Relaxed surfaces of HfTi3N4 (Pm-3m)

Miller indices refer to the conventional cell with roughly a = 4.3 Å. A slab's termination, or an adsorbate's site, needn't be the most stable one. Unless it was free, the lattice is the bulk crystal's, which may come from another functional.

A (100) slab (3 Hf, 12 N and 9 Ti atoms), relaxed in r2SCAN with the first 8 atoms held:
24
Lattice="4.3253 0 0 0 4.3253 0 0 0 25.8133" pbc="T T F"
Hf 0 0 11.825
N 2.163 0 11.825
N 0 2.163 11.825
Ti 2.163 2.163 11.825
N 0 0 13.988
Ti 2.163 0 13.988
Ti 0 2.163 13.988
N 2.163 2.163 13.988
N 2.163 0 7.465
N 0 2.163 7.465
Hf 0 0 7.562
Ti 2.163 2.163 7.711
N 0 0 9.628
Ti 2.163 0 9.702
Ti 0 2.163 9.702
N 2.163 2.163 9.684
Hf 0 0 16.131
Ti 2.163 2.163 16.115
N 2.163 0 16.15
N 0 2.163 16.15
Ti 2.163 0 18.17
Ti 0 2.163 18.17
N 2.163 2.163 18.314
N 0 0 18.359
